Relaxed crystal structures

ZrHCl (R-3m), relaxed in PBE:
{"group": "R-3m", "cell": {"a": 3.336, "c": 31.818}, "sites": [["Zr", "6c", 0, 0, 0.1201], ["H", "6c", 0, 0, 0.1869], ["Cl", "6c", 0, 0, 0.3983]]}

ScMgH4 (P4/mmm), relaxed in r2SCAN+rVV10:
{"group": "P4/mmm", "cell": {"a": 3.339, "c": 4.737}, "sites": [["Sc", "1a", 0, 0, 0], ["Mg", "1d", 0.5, 0.5, 0.5], ["H", "4i", 0, 0.5, 0.2498]]}

K4H2Cl (R-3m), relaxed in r2SCAN+rVV10:
{"group": "R-3m", "cell": {"a": 4.173, "c": 43.052}, "sites": [["Cl", "3a", 0, 0, 0], ["K", "6c", 0, 0, 0.3777], ["H", "6c", 0, 0, 0.2523], ["K", "6c", 0, 0, 0.119]]}

Na4H2Cl (R-3m), relaxed in r2SCAN+rVV10:
{"group": "R-3m", "cell": {"a": 3.601, "c": 36.961}, "sites": [["Cl", "3a", 0, 0, 0], ["Na", "6c", 0, 0, 0.3802], ["H", "6c", 0, 0, 0.2495], ["Na", "6c", 0, 0, 0.1225]]}

Na4H3 (R-3m), relaxed in r2SCAN+rVV10:
{"group": "R-3m", "cell": {"a": 3.4, "c": 34.925}, "sites": [["H", "3a", 0, 0, 0], ["Na", "6c", 0, 0, 0.3728], ["H", "6c", 0, 0, 0.2541], ["Na", "6c", 0, 0, 0.1202]]}

Na2ScH4 (R-3m), relaxed in r2SCAN+rVV10:
{"group": "R-3m", "cell": {"a": 3.502, "c": 28.749}, "sites": [["Sc", "3a", 0, 0, 0], ["Na", "6c", 0, 0, 0.2327], ["H", "6c", 0, 0, 0.3192], ["H", "6c", 0, 0, 0.0706]]}

Sc2H3Cl2 (R-3m), relaxed in r2SCAN+rVV10:
{"group": "R-3m", "cell": {"a": 3.423, "c": 26.998}, "sites": [["Sc", "6c", 0, 0, 0.1166], ["H", "6c", 0, 0, 0.1975], ["H", "3b", 0, 0, 0.5], ["Cl", "6c", 0, 0, 0.3897]]}

K4HCl2 (R-3m), relaxed in PBE:
{"group": "R-3m", "cell": {"a": 4.394, "c": 44.509}, "sites": [["H", "3a", 0, 0, 0], ["K", "6c", 0, 0, 0.369], ["Cl", "6c", 0, 0, 0.2553], ["K", "6c", 0, 0, 0.1211]]}
